Relaxed structures from a DFT study of Ta at the coincidence interface of Cu(111) with Ta-terminated WC-type TaN(0001)

They can include metastable forms and reference structures, such as a clean host or a free molecule. Learned potentials proposed many of the starting structures, and made any amorphous part.

A periodic cell (Cu83N27Ta37), relaxed in r2SCAN with the first 30 atoms held:
147
Lattice="7.5849 4.3791 0 -7.5849 4.3791 0 0 0 25.7241" pbc="T T T"
N 2.486 1.462 21.23
N -0.05 2.927 21.23
N 5.007 2.927 21.23
N -2.579 4.377 21.23
N 2.478 4.377 21.23
N 7.535 4.377 21.23
N -0.042 5.841 21.23
N 5.015 5.841 21.23
N 2.478 7.306 21.23
Ta -0.865 1.463 22.699
Ta -3.431 2.9 22.699
Ta 1.626 2.899 22.699
Ta -5.96 4.403 22.699
Ta -0.904 4.404 22.699
Ta 4.153 4.404 22.699
Ta -3.393 5.842 22.699
Ta 1.664 5.842 22.699
Ta -0.902 7.279 22.699
Cu -1.906 1.466 25.014
Cu 0.795 1.462 24.975
Cu -5.442 3.501 25.014
Cu -0.385 3.5 25.014
Cu 4.672 3.501 25.014
Cu -2.908 3.8 25.014
Cu 2.149 3.8 25.014
Cu -4.434 5.844 25.014
Cu -1.733 5.841 24.975
Cu 0.622 5.845 25.014
Cu 3.324 5.841 24.975
Cu -0.38 8.179 25.014
Cu -0.485 0.759 1.359
Cu -4.221 2.903 1.359
Cu -1.733 2.91 1.351
Cu 0.837 2.904 1.358
Cu 3.323 2.91 1.35
Cu -5.552 5.067 1.359
Cu -3.012 5.137 1.362
Cu -0.495 5.067 1.358
Cu 2.044 5.137 1.357
Cu 4.563 5.067 1.358
Cu -1.692 7.281 1.358
Cu 0.795 7.289 1.355
Cu -2.992 2.162 3.418
Cu -0.463 2.179 3.415
Cu 2.064 2.161 3.416
Cu -6.801 4.357 3.42
Cu -4.264 4.358 3.416
Cu -1.743 4.356 3.419
Cu 0.794 4.362 3.413
Cu 3.316 4.358 3.415
Cu 5.853 4.358 3.413
Cu -0.466 6.541 3.42
Cu -2.996 6.557 3.415
Cu 2.063 6.553 3.414
Cu -1.72 1.432 5.466
Cu 0.798 1.427 5.473
Cu -5.529 3.611 5.471
Cu -3 3.616 5.481
Cu -0.469 3.624 5.473
Cu 2.059 3.618 5.466
Cu 4.589 3.622 5.47
Cu -4.259 5.807 5.473
Cu -1.743 5.81 5.47
Cu 0.797 5.811 5.475
Cu 3.326 5.808 5.471
Cu -0.472 7.993 5.485
Cu -0.453 0.682 7.54
Cu -4.271 2.868 7.54
Cu -1.722 2.883 7.538
Cu 0.793 2.88 7.519
Cu 3.327 2.879 7.522
Cu -5.518 5.054 7.515
Cu -3.001 5.063 7.549
Cu -0.48 5.088 7.514
Cu 2.063 5.067 7.524
Cu 4.613 5.084 7.51
Cu -1.751 7.257 7.542
Cu 0.795 7.252 7.56
Cu 2.044 2.128 9.548
Cu 3.396 4.356 9.54
Cu -0.457 2.109 9.603
Cu -2.993 2.173 9.589
Cu -6.737 4.326 9.611
Cu -4.267 4.293 9.603
Cu -1.711 4.349 9.59
Cu 0.749 4.336 9.552
Cu 5.874 4.337 9.592
Cu -3.037 6.494 9.633
Cu 2.043 6.458 9.634
Cu -0.513 6.558 9.607
Cu -1.834 1.387 11.661
Cu -5.457 3.413 11.723
Cu -0.444 3.46 11.681
Cu 4.775 3.481 11.709
Cu -2.902 3.709 11.67
Ta 2.173 3.708 11.681
Cu -4.402 5.663 11.675
Cu -1.755 5.775 11.736
Cu 0.59 5.803 11.69
Cu 3.424 5.849 11.727
Cu -0.349 8.118 11.682
Cu 0.807 1.414 11.757
Ta -0.876 1.467 14.011
Ta -3.431 2.916 14.015
Ta -5.955 4.398 14.019
Ta -0.889 4.411 14.017
Ta 4.145 4.402 14.02
Ta 1.67 5.834 14.007
Ta -3.393 5.868 14.011
Ta -0.895 7.293 14.017
Ta 1.606 2.893 14.106
N 2.501 1.453 15.507
N -0.076 2.936 15.512
N 5.007 2.933 15.489
N -2.576 4.391 15.476
N 2.481 4.385 15.497
N 7.536 4.384 15.484
N -0.039 5.846 15.485
N 5.013 5.849 15.488
N 2.479 7.312 15.486
Ta -0.893 1.466 16.914
Ta -3.418 2.928 16.909
Ta 1.637 2.925 16.931
Ta -5.946 4.384 16.914
Ta -0.893 4.388 16.914
Ta 4.167 4.387 16.916
Ta -3.416 5.845 16.913
Ta 1.639 5.847 16.913
Ta -0.889 7.305 16.91
N 2.483 1.463 18.365
N -0.051 2.925 18.365
N 5.01 2.925 18.361
N -2.576 4.385 18.36
N 2.481 4.386 18.365
N 7.537 4.384 18.361
N -0.047 5.845 18.361
N 5.009 5.846 18.361
N 2.481 7.304 18.36
Ta -0.891 1.463 19.808
Ta -3.418 2.924 19.806
Ta 1.638 2.924 19.81
Ta -5.947 4.382 19.808
Ta -0.89 4.383 19.808
Ta 4.167 4.383 19.808
Ta -3.418 5.843 19.808
Ta 1.638 5.843 19.807
Ta -0.89 7.303 19.807

A periodic cell (Cu83N27Ta37), relaxed in r2SCAN with the first 30 atoms held:
147
Lattice="7.5849 4.3791 0 -7.5849 4.3791 0 0 0 25.7241" pbc="T T T"
N 2.486 1.462 21.23
N -0.05 2.927 21.23
N 5.007 2.927 21.23
N -2.579 4.377 21.23
N 2.478 4.377 21.23
N 7.535 4.377 21.23
N -0.042 5.841 21.23
N 5.015 5.841 21.23
N 2.478 7.306 21.23
Ta -0.865 1.463 22.699
Ta -3.431 2.9 22.699
Ta 1.626 2.899 22.699
Ta -5.96 4.403 22.699
Ta -0.904 4.404 22.699
Ta 4.153 4.404 22.699
Ta -3.393 5.842 22.699
Ta 1.664 5.842 22.699
Ta -0.902 7.279 22.699
Cu -1.906 1.466 25.014
Cu 0.795 1.462 24.975
Cu -5.442 3.501 25.014
Cu -0.385 3.5 25.014
Cu 4.672 3.501 25.014
Cu -2.908 3.8 25.014
Cu 2.149 3.8 25.014
Cu -4.434 5.844 25.014
Cu -1.733 5.841 24.975
Cu 0.622 5.845 25.014
Cu 3.324 5.841 24.975
Cu -0.38 8.179 25.014
Cu 0.819 7.251 1.35
Cu -0.459 0.721 1.362
Cu -4.197 2.865 1.354
Cu -1.712 2.873 1.351
Cu 0.859 2.862 1.354
Cu 3.348 2.874 1.35
Cu -5.526 5.03 1.356
Cu -0.469 5.028 1.357
Cu 4.588 5.028 1.357
Cu -2.988 5.101 1.363
Cu 2.067 5.1 1.363
Cu -1.669 7.244 1.356
Cu -2.951 2.091 3.416
Cu -0.424 2.108 3.414
Cu 2.109 2.092 3.414
Cu -6.755 4.285 3.413
Cu -4.219 4.29 3.408
Cu -1.699 4.287 3.418
Cu 0.838 4.283 3.408
Cu 3.36 4.287 3.418
Cu 5.897 4.289 3.41
Cu -2.95 6.488 3.42
Cu -0.42 6.469 3.415
Cu 2.107 6.485 3.415
Cu -1.669 1.328 5.469
Cu 0.858 1.326 5.457
Cu -5.461 3.516 5.466
Cu -2.943 3.518 5.471
Cu -0.409 3.516 5.472
Cu 2.123 3.516 5.476
Cu 4.659 3.524 5.471
Cu -4.193 5.709 5.471
Cu -1.669 5.706 5.478
Cu 0.865 5.694 5.46
Cu 3.387 5.702 5.48
Cu -0.405 7.891 5.471
Cu -0.386 0.552 7.519
Cu -4.193 2.738 7.541
Cu 0.873 2.74 7.517
Cu -1.67 2.756 7.519
Cu 3.426 2.76 7.519
Cu -5.438 4.937 7.505
Cu -2.918 4.937 7.545
Cu -0.376 4.925 7.523
Cu 4.686 4.942 7.541
Cu -1.649 7.127 7.54
Cu 0.882 7.099 7.505
Cu 2.149 4.923 7.558
Cu 2.182 1.992 9.534
Cu -6.664 4.138 9.521
Cu -2.929 1.999 9.599
Cu -0.414 1.974 9.557
Cu -4.184 4.148 9.591
Cu 0.899 4.116 9.611
Cu -1.608 4.182 9.586
Cu 3.488 4.188 9.605
Cu 5.976 4.153 9.626
Cu -0.378 6.327 9.566
Cu 2.13 6.32 9.636
Cu -2.894 6.351 9.612
Cu -2.814 3.495 11.619
Cu 2.33 3.475 11.641
Cu -4.194 5.535 11.62
Cu -0.234 7.707 11.587
Cu -1.819 1.163 11.69
Ta 0.873 1.216 11.713
Cu -0.4 3.332 11.732
Cu 0.772 5.458 11.671
Cu -1.639 5.6 11.739
Cu 3.39 5.611 11.738
Cu -5.35 3.28 11.772
Cu 4.797 3.298 11.769
Ta -0.885 1.491 14.039
Ta -3.451 2.926 14.008
Ta 1.608 2.941 14.022
Ta -0.905 4.424 14.024
Ta 4.145 4.424 14.033
Ta -3.404 5.889 14.015
Ta 1.658 5.886 14.02
Ta -0.929 7.322 14.006
Ta -5.948 4.404 14.072
N 2.476 1.494 15.493
N 4.998 2.948 15.489
N -0.06 2.951 15.496
N -2.585 4.406 15.483
N 2.471 4.406 15.49
N 7.524 4.404 15.494
N -0.057 5.868 15.484
N 4.997 5.864 15.494
N 2.478 7.313 15.508
Ta -0.9 1.481 16.92
Ta -3.423 2.942 16.914
Ta 1.631 2.943 16.917
Ta -5.953 4.4 16.926
Ta -0.898 4.402 16.915
Ta 4.159 4.4 16.917
Ta -3.426 5.86 16.914
Ta 1.629 5.859 16.915
Ta -0.897 7.32 16.913
N 2.477 1.476 18.363
N -0.053 2.936 18.363
N 5.005 2.934 18.361
N -2.581 4.394 18.361
N 2.475 4.395 18.362
N 7.531 4.394 18.364
N -0.053 5.855 18.361
N 5.004 5.855 18.362
N 2.477 7.312 18.363
Ta -0.893 1.469 19.809
Ta -3.421 2.929 19.808
Ta 1.636 2.929 19.808
Ta -5.949 4.387 19.81
Ta -0.893 4.388 19.808
Ta 4.164 4.387 19.808
Ta -3.421 5.848 19.808
Ta 1.635 5.848 19.808
Ta -0.893 7.308 19.808

A periodic cell (Cu83N27Ta37), relaxed in r2SCAN with the first 30 atoms held:
147
Lattice="7.5849 4.3791 0 -7.5849 4.3791 0 0 0 25.7241" pbc="T T T"
N 2.486 1.462 21.23
N -0.05 2.927 21.23
N 5.007 2.927 21.23
N -2.579 4.377 21.23
N 2.478 4.377 21.23
N 7.535 4.377 21.23
N -0.042 5.841 21.23
N 5.015 5.841 21.23
N 2.478 7.306 21.23
Ta -0.865 1.463 22.699
Ta -3.431 2.9 22.699
Ta 1.626 2.899 22.699
Ta -5.96 4.403 22.699
Ta -0.904 4.404 22.699
Ta 4.153 4.404 22.699
Ta -3.393 5.842 22.699
Ta 1.664 5.842 22.699
Ta -0.902 7.279 22.699
Cu -1.906 1.466 25.014
Cu 0.795 1.462 24.975
Cu -5.442 3.501 25.014
Cu -0.385 3.5 25.014
Cu 4.672 3.501 25.014
Cu -2.908 3.8 25.014
Cu 2.149 3.8 25.014
Cu -4.434 5.844 25.014
Cu -1.733 5.841 24.975
Cu 0.622 5.845 25.014
Cu 3.324 5.841 24.975
Cu -0.38 8.179 25.014
Cu -0.48 0.77 1.362
Cu -4.218 2.913 1.359
Cu -1.733 2.923 1.351
Cu 0.839 2.916 1.36
Cu 3.327 2.918 1.351
Cu -5.55 5.081 1.361
Cu -3.007 5.15 1.359
Cu -0.492 5.079 1.362
Cu 4.565 5.08 1.363
Cu 2.047 5.15 1.361
Cu -1.69 7.294 1.362
Cu 0.801 7.303 1.351
Cu -2.99 2.183 3.422
Cu -0.468 2.204 3.413
Cu 2.066 2.185 3.421
Cu -6.794 4.381 3.424
Cu -4.258 4.382 3.405
Cu -1.736 4.381 3.422
Cu 0.799 4.381 3.421
Cu 3.318 4.37 3.414
Cu 5.855 4.382 3.421
Cu -2.987 6.577 3.422
Cu -0.451 6.568 3.413
Cu 2.069 6.576 3.422
Cu -1.73 1.466 5.485
Cu 0.784 1.474 5.463
Cu 2.063 3.644 5.489
Cu 4.594 3.645 5.486
Cu -5.518 3.652 5.469
Cu -2.992 3.651 5.468
Cu -0.468 3.659 5.489
Cu -4.253 5.841 5.467
Cu 0.812 5.844 5.489
Cu 3.331 5.818 5.464
Cu -1.706 5.851 5.463
Cu -0.457 8.033 5.487
Cu -0.472 0.737 7.542
Cu -4.256 2.889 7.503
Cu -5.544 5.132 7.503
Cu -2.959 5.124 7.502
Cu 4.597 5.098 7.542
Cu -1.715 7.308 7.543
Cu -1.736 2.931 7.556
Cu 0.782 2.929 7.551
Cu 3.33 2.908 7.556
Cu -0.444 5.126 7.551
Cu 2.072 5.09 7.551
Cu 0.818 7.307 7.558
Cu -2.981 2.162 9.609
Cu -0.475 2.162 9.622
Cu 2.021 2.259 9.631
Cu -6.81 4.39 9.611
Ta -4.254 4.38 9.63
Cu -1.645 4.386 9.633
Cu 0.802 4.381 9.633
Cu 3.365 4.383 9.623
Cu 5.86 4.38 9.623
Cu 2.034 6.497 9.634
Cu -2.97 6.591 9.611
Cu -0.48 6.597 9.623
Cu -1.869 1.448 11.697
Cu 0.803 1.422 11.737
Cu -5.472 3.463 11.747
Cu -0.339 3.482 11.723
Cu 4.677 3.532 11.7
Cu -2.85 3.782 11.745
Cu 2.151 3.841 11.722
Cu 0.594 5.816 11.72
Cu -4.442 5.897 11.744
Cu -1.762 5.857 11.738
Cu 3.363 5.862 11.737
Cu -0.399 8.157 11.699
Ta -0.863 1.47 14.017
Ta -3.437 2.893 14.025
Ta 1.623 2.901 14.026
Ta -5.961 4.413 14.026
Ta -0.9 4.405 14.026
Ta 4.145 4.4 14.017
Ta -3.383 5.839 14.026
Ta 1.665 5.837 14.026
Ta -0.895 7.273 14.017
N 2.489 1.465 15.493
N -0.052 2.928 15.492
N 5.008 2.924 15.487
N -2.576 4.373 15.493
N 2.478 4.374 15.492
N 7.537 4.38 15.487
N -0.039 5.842 15.492
N 5.012 5.841 15.487
N 2.475 7.306 15.492
Ta -0.891 1.461 16.912
Ta -3.419 2.922 16.915
Ta 1.639 2.922 16.915
Ta -5.946 4.381 16.915
Ta -0.89 4.381 16.915
Ta 4.168 4.38 16.912
Ta -3.418 5.841 16.915
Ta 1.638 5.841 16.915
Ta -0.889 7.302 16.912
N 2.482 1.462 18.362
N -0.048 2.922 18.361
N 5.01 2.922 18.36
N -2.576 4.381 18.361
N 2.481 4.381 18.361
N 7.537 4.381 18.36
N -0.047 5.842 18.361
N 5.01 5.841 18.36
N 2.481 7.301 18.361
Ta -0.891 1.462 19.807
Ta -3.418 2.922 19.807
Ta 1.639 2.922 19.807
Ta -5.946 4.381 19.807
Ta -0.89 4.381 19.808
Ta 4.167 4.381 19.807
Ta -3.419 5.841 19.807
Ta 1.638 5.841 19.807
Ta -0.89 7.301 19.807

A periodic cell (Cu83N27Ta37), relaxed in r2SCAN with the first 30 atoms held:
147
Lattice="7.5849 4.3791 0 -7.5849 4.3791 0 0 0 25.7241" pbc="T T T"
N 2.486 1.462 21.23
N -0.05 2.927 21.23
N 5.007 2.927 21.23
N -2.579 4.377 21.23
N 2.478 4.377 21.23
N 7.535 4.377 21.23
N -0.042 5.841 21.23
N 5.015 5.841 21.23
N 2.478 7.306 21.23
Ta -0.865 1.463 22.699
Ta -3.431 2.9 22.699
Ta 1.626 2.899 22.699
Ta -5.96 4.403 22.699
Ta -0.904 4.404 22.699
Ta 4.153 4.404 22.699
Ta -3.393 5.842 22.699
Ta 1.664 5.842 22.699
Ta -0.902 7.279 22.699
Cu -1.906 1.466 25.014
Cu 0.795 1.462 24.975
Cu -5.442 3.501 25.014
Cu -0.385 3.5 25.014
Cu 4.672 3.501 25.014
Cu -2.908 3.8 25.014
Cu 2.149 3.8 25.014
Cu -4.434 5.844 25.014
Cu -1.733 5.841 24.975
Cu 0.622 5.845 25.014
Cu 3.324 5.841 24.975
Cu -0.38 8.179 25.014
Cu -0.49 0.754 1.358
Cu -4.229 2.898 1.36
Cu -1.741 2.903 1.354
Cu 0.826 2.899 1.361
Cu 3.316 2.906 1.353
Cu -5.56 5.06 1.359
Cu -3.024 5.133 1.358
Cu -0.503 5.061 1.359
Cu 2.035 5.129 1.36
Cu 4.554 5.062 1.359
Cu -1.701 7.275 1.361
Cu 0.787 7.284 1.354
Cu -3.01 2.15 3.422
Cu -0.483 2.166 3.421
Cu 2.047 2.152 3.41
Cu -6.814 4.344 3.421
Cu -4.28 4.346 3.416
Cu -1.766 4.349 3.411
Cu 0.775 4.35 3.417
Cu 3.3 4.347 3.421
Cu 5.842 4.351 3.407
Cu -3.01 6.545 3.42
Cu -0.481 6.529 3.422
Cu 2.047 6.537 3.414
Cu -1.748 1.415 5.48
Cu 0.773 1.413 5.47
Cu -5.549 3.587 5.465
Cu -3.028 3.6 5.484
Cu -0.51 3.615 5.462
Cu 2.034 3.6 5.468
Cu 4.58 3.614 5.462
Cu -4.284 5.791 5.467
Cu -1.764 5.794 5.48
Cu 0.776 5.788 5.484
Cu 3.3 5.786 5.486
Cu -0.489 7.981 5.484
Cu -4.306 2.842 7.548
Cu -1.777 2.86 7.542
Cu 0.728 2.875 7.509
Cu 3.324 2.87 7.506
Cu -5.555 5.028 7.511
Cu -3.037 5.037 7.547
Cu -0.51 5.059 7.536
Cu 4.574 5.059 7.539
Cu -1.758 7.239 7.54
Cu 0.769 7.218 7.547
Cu -0.488 0.661 7.55
Cu 2.031 5.023 7.554
Cu -3.054 2.134 9.613
Cu -0.576 2.063 9.622
Ta 2.008 2.152 9.642
Cu -6.813 4.259 9.608
Cu -4.294 4.254 9.632
Cu -1.731 4.3 9.607
Cu 5.793 4.29 9.614
Cu 0.708 4.356 9.628
Cu 3.349 4.353 9.622
Cu -3 6.435 9.614
Cu 2.003 6.448 9.629
Cu -0.532 6.513 9.619
Cu -0.493 8.06 11.646
Cu -1.948 1.323 11.723
Cu -5.551 3.395 11.723
Cu -0.421 3.392 11.723
Cu 4.536 3.379 11.712
Cu -2.935 3.664 11.657
Cu 2.074 3.784 11.714
Cu -1.82 5.74 11.749
Cu 0.529 5.751 11.745
Cu 3.295 5.791 11.745
Cu 0.714 1.315 11.774
Cu -4.492 5.623 11.789
Ta -0.874 1.48 14.037
Ta -3.433 2.913 14.014
Ta 1.629 2.896 14.01
Ta -5.943 4.416 14.031
Ta -0.892 4.413 14.02
Ta 4.166 4.419 14.021
Ta 1.665 5.855 14.028
Ta -0.899 7.286 14.009
Ta -3.383 5.861 14.051
N 2.494 1.47 15.499
N -0.046 2.936 15.489
N 5.014 2.94 15.494
N -2.573 4.388 15.494
N 2.482 4.385 15.485
N 7.538 4.388 15.489
N -0.037 5.851 15.489
N 5.015 5.852 15.493
N 2.482 7.316 15.493
Ta -0.887 1.469 16.917
Ta -3.415 2.93 16.914
Ta 1.643 2.929 16.913
Ta -5.944 4.388 16.917
Ta -0.886 4.388 16.914
Ta 4.17 4.389 16.915
Ta -3.414 5.849 16.921
Ta 1.642 5.848 16.914
Ta -0.885 7.31 16.912
N 2.483 1.468 18.362
N -0.044 2.928 18.361
N 5.013 2.928 18.362
N -2.573 4.385 18.362
N 2.483 4.385 18.36
N 7.539 4.386 18.361
N -0.044 5.847 18.36
N 5.011 5.847 18.361
N 2.484 7.306 18.361
Ta -0.889 1.465 19.808
Ta -3.417 2.925 19.808
Ta 1.64 2.925 19.808
Ta -5.945 4.383 19.808
Ta -0.888 4.384 19.808
Ta 4.168 4.383 19.808
Ta -3.417 5.844 19.809
Ta 1.639 5.844 19.807
Ta -0.888 7.304 19.807

A periodic cell (Cu84N27Ta37), relaxed in r2SCAN with the first 30 atoms held:
148
Lattice="7.5849 4.3791 0 -7.5849 4.3791 0 0 0 25.7241" pbc="T T T"
N 2.486 1.462 21.23
N -0.05 2.927 21.23
N 5.007 2.927 21.23
N -2.579 4.377 21.23
N 2.478 4.377 21.23
N 7.535 4.377 21.23
N -0.042 5.841 21.23
N 5.015 5.841 21.23
N 2.478 7.306 21.23
Ta -0.865 1.463 22.699
Ta -3.431 2.9 22.699
Ta 1.626 2.899 22.699
Ta -5.96 4.403 22.699
Ta -0.904 4.404 22.699
Ta 4.153 4.404 22.699
Ta -3.393 5.842 22.699
Ta 1.664 5.842 22.699
Ta -0.902 7.279 22.699
Cu -1.906 1.466 25.014
Cu 0.795 1.462 24.975
Cu -5.442 3.501 25.014
Cu -0.385 3.5 25.014
Cu 4.672 3.501 25.014
Cu -2.908 3.8 25.014
Cu 2.149 3.8 25.014
Cu -4.434 5.844 25.014
Cu -1.733 5.841 24.975
Cu 0.622 5.845 25.014
Cu 3.324 5.841 24.975
Cu -0.38 8.179 25.014
Cu -0.482 0.783 1.342
Cu -4.215 2.929 1.344
Cu -1.73 2.933 1.334
Cu 0.841 2.931 1.34
Cu 3.323 2.937 1.333
Cu -5.552 5.09 1.348
Cu -0.494 5.091 1.341
Cu 4.566 5.091 1.345
Cu -3.013 5.165 1.343
Cu 2.049 5.167 1.343
Cu -1.69 7.305 1.346
Cu 0.798 7.313 1.34
Cu -2.984 2.208 3.388
Cu -0.457 2.222 3.378
Cu 2.066 2.211 3.385
Cu -6.798 4.397 3.397
Cu -4.263 4.407 3.39
Cu -1.74 4.403 3.377
Cu 0.803 4.412 3.377
Cu 3.324 4.407 3.388
Cu 5.858 4.4 3.387
Cu -3 6.604 3.386
Cu -0.458 6.584 3.391
Cu 2.074 6.607 3.393
Cu -1.712 1.489 5.421
Cu 0.803 1.487 5.422
Cu -2.995 3.691 5.424
Cu -0.458 3.692 5.404
Cu 2.075 3.697 5.421
Cu 4.596 3.683 5.442
Cu -4.274 5.882 5.441
Cu -1.745 5.88 5.407
Cu 0.819 5.886 5.434
Cu 3.346 5.882 5.432
Cu -5.525 3.689 5.457
Cu -0.464 8.047 5.453
Cu -1.716 2.967 7.434
Cu 0.828 2.96 7.417
Cu -0.487 5.191 7.403
Cu -0.433 0.755 7.473
Cu -4.255 2.97 7.485
Cu 3.332 2.975 7.504
Cu 4.622 5.146 7.467
Cu -5.527 5.164 7.524
Cu -3.02 5.175 7.456
Cu 2.102 5.169 7.476
Cu -1.731 7.333 7.511
Cu 0.811 7.344 7.551
Cu 0.71 4.452 9.345
Cu -0.4 2.257 9.426
Cu -1.785 4.469 9.414
Cu -2.967 2.214 9.47
Cu -4.246 4.42 9.525
Cu 5.942 4.447 9.509
Cu 2.087 2.309 9.612
Cu 3.4 4.423 9.576
Cu -6.695 4.455 9.64
Cu 2.075 6.548 9.609
Cu -3.002 6.642 9.581
Cu -0.485 6.653 9.615
Cu -0.69 3.824 11.408
Cu -1.452 1.596 11.466
Cu -3.045 3.492 11.512
Ta 1.693 4.549 11.65
Cu -2.283 5.643 11.708
Cu 0.868 2.08 11.75
Cu 3.421 2.881 11.772
Cu 5.563 3.633 11.784
Cu -4.833 5.074 11.795
Cu 3.938 5.541 11.762
Cu -0.059 6.229 11.921
Cu 2.207 7.188 11.927
Cu 0.223 8.589 11.922
Ta -0.881 1.431 13.994
Ta -3.444 2.912 14
Ta -0.879 4.386 13.976
Ta -3.426 5.833 14.048
Ta 1.668 2.909 14.053
Ta -5.949 4.377 14.083
Ta 4.15 4.365 14.053
Ta 1.636 5.839 14.098
Ta -0.908 7.306 14.082
N 2.489 1.451 15.524
N -0.05 2.917 15.48
N 5 2.915 15.52
N -2.573 4.373 15.479
N 2.479 4.371 15.516
N 7.53 4.379 15.512
N -0.062 5.831 15.51
N 5.005 5.834 15.485
N 2.489 7.308 15.524
Ta -0.893 1.461 16.913
Ta -3.414 2.917 16.915
Ta 1.635 2.916 16.93
Ta -5.947 4.378 16.939
Ta -0.893 4.372 16.909
Ta 4.167 4.378 16.931
Ta -3.417 5.833 16.929
Ta 1.637 5.838 16.939
Ta -0.894 7.295 16.937
N 2.481 1.459 18.374
N -0.051 2.919 18.364
N 5.007 2.918 18.374
N -2.575 4.375 18.364
N 2.48 4.377 18.374
N 7.534 4.381 18.372
N -0.05 5.835 18.371
N 5.01 5.84 18.366
N 2.483 7.299 18.373
Ta -0.891 1.461 19.81
Ta -3.418 2.92 19.811
Ta 1.637 2.92 19.813
Ta -5.947 4.379 19.816
Ta -0.891 4.378 19.809
Ta 4.167 4.38 19.814
Ta -3.419 5.839 19.813
Ta 1.637 5.839 19.815
Ta -0.89 7.299 19.815

A periodic cell (Cu84N27Ta37), relaxed in r2SCAN with the first 30 atoms held:
148
Lattice="7.5849 4.3791 0 -7.5849 4.3791 0 0 0 25.7241" pbc="T T T"
N 2.486 1.462 21.23
N -0.05 2.927 21.23
N 5.007 2.927 21.23
N -2.579 4.377 21.23
N 2.478 4.377 21.23
N 7.535 4.377 21.23
N -0.042 5.841 21.23
N 5.015 5.841 21.23
N 2.478 7.306 21.23
Ta -0.865 1.463 22.699
Ta -3.431 2.9 22.699
Ta 1.626 2.899 22.699
Ta -5.96 4.403 22.699
Ta -0.904 4.404 22.699
Ta 4.153 4.404 22.699
Ta -3.393 5.842 22.699
Ta 1.664 5.842 22.699
Ta -0.902 7.279 22.699
Cu -1.906 1.466 25.014
Cu 0.795 1.462 24.975
Cu -5.442 3.501 25.014
Cu -0.385 3.5 25.014
Cu 4.672 3.501 25.014
Cu -2.908 3.8 25.014
Cu 2.149 3.8 25.014
Cu -4.434 5.844 25.014
Cu -1.733 5.841 24.975
Cu 0.622 5.845 25.014
Cu 3.324 5.841 24.975
Cu -0.38 8.179 25.014
Cu -0.484 0.793 1.343
Cu -4.213 2.939 1.338
Cu -1.727 2.944 1.338
Cu 0.842 2.937 1.344
Cu 3.325 2.942 1.337
Cu -5.55 5.095 1.343
Cu -0.493 5.101 1.342
Cu 4.564 5.099 1.344
Cu -3.009 5.173 1.342
Cu 2.048 5.173 1.336
Cu -1.69 7.317 1.346
Cu 0.797 7.323 1.333
Cu -2.982 2.228 3.381
Cu -0.458 2.239 3.391
Cu 2.07 2.211 3.384
Cu -6.8 4.417 3.388
Cu -4.254 4.421 3.381
Cu -1.73 4.425 3.389
Cu 0.804 4.423 3.375
Cu 3.321 4.417 3.384
Cu 5.85 4.423 3.389
Cu -2.99 6.617 3.394
Cu -0.46 6.606 3.384
Cu 2.072 6.621 3.374
Cu -1.727 1.525 5.435
Cu 0.8 1.51 5.439
Cu -5.521 3.717 5.42
Cu -2.975 3.723 5.416
Cu -0.45 3.717 5.433
Cu 2.07 3.681 5.4
Cu 4.589 3.706 5.45
Cu -4.255 5.893 5.444
Cu -1.72 5.909 5.438
Cu 0.808 5.905 5.412
Cu 3.342 5.902 5.407
Cu -0.483 8.092 5.426
Cu -4.222 3.023 7.414
Cu 2.084 5.124 7.378
Cu 0.765 7.409 7.434
Cu -0.459 0.809 7.481
Cu -1.716 3.008 7.466
Cu 0.824 2.992 7.472
Cu 3.336 2.99 7.509
Cu -5.516 5.19 7.514
Cu -2.988 5.209 7.479
Cu -0.444 5.214 7.486
Cu 4.591 5.182 7.493
Cu -1.724 7.376 7.521
Cu 2.052 6.576 9.23
Cu -3.018 2.262 9.509
Cu -0.413 2.303 9.453
Cu -1.744 4.509 9.472
Cu 0.804 4.493 9.508
Cu 5.895 4.509 9.529
Cu 2.111 2.294 9.591
Cu -4.235 4.443 9.558
Cu -6.712 4.478 9.6
Cu 3.319 4.472 9.614
Cu -2.989 6.707 9.571
Cu -0.443 6.725 9.661
Cu -1.475 1.642 11.498
Cu -0.591 3.86 11.47
Cu -2.948 3.514 11.595
Ta 2.18 7.173 11.585
Cu 0.896 2.127 11.69
Cu -2.323 5.687 11.67
Cu 3.357 3.005 11.751
Cu 5.575 3.621 11.774
Cu 1.677 4.54 11.795
Cu 3.937 5.469 11.789
Cu -7.405 4.29 11.922
Cu -4.794 5.163 11.857
Cu -0.083 6.154 11.97
Ta -0.888 1.453 14.016
Ta -3.437 2.907 14.016
Ta 1.643 2.89 14.047
Ta -0.892 4.378 13.996
Ta -3.412 5.832 14.038
Ta -5.956 4.357 14.082
Ta 4.152 4.357 14.056
Ta 1.645 5.823 14.073
Ta -0.887 7.305 14.076
N 2.484 1.454 15.513
N -0.047 2.912 15.491
N 5.007 2.912 15.515
N -2.575 4.371 15.492
N 2.483 4.36 15.519
N 7.531 4.376 15.517
N -0.052 5.83 15.508
N 5.005 5.83 15.497
N 2.481 7.29 15.516
Ta -0.893 1.457 16.92
Ta -3.416 2.914 16.922
Ta 1.637 2.913 16.927
Ta -5.947 4.374 16.938
Ta -0.892 4.372 16.915
Ta 4.167 4.374 16.931
Ta -3.418 5.831 16.926
Ta 1.638 5.831 16.935
Ta -0.892 7.292 16.936
N 2.482 1.458 18.373
N -0.05 2.917 18.367
N 5.008 2.915 18.373
N -2.575 4.375 18.367
N 2.48 4.374 18.373
N 7.535 4.378 18.373
N -0.049 5.833 18.371
N 5.01 5.837 18.369
N 2.482 7.295 18.373
Ta -0.891 1.46 19.812
Ta -3.418 2.919 19.812
Ta 1.638 2.919 19.813
Ta -5.947 4.378 19.815
Ta -0.89 4.378 19.811
Ta 4.167 4.378 19.814
Ta -3.419 5.838 19.813
Ta 1.638 5.838 19.815
Ta -0.89 7.298 19.815
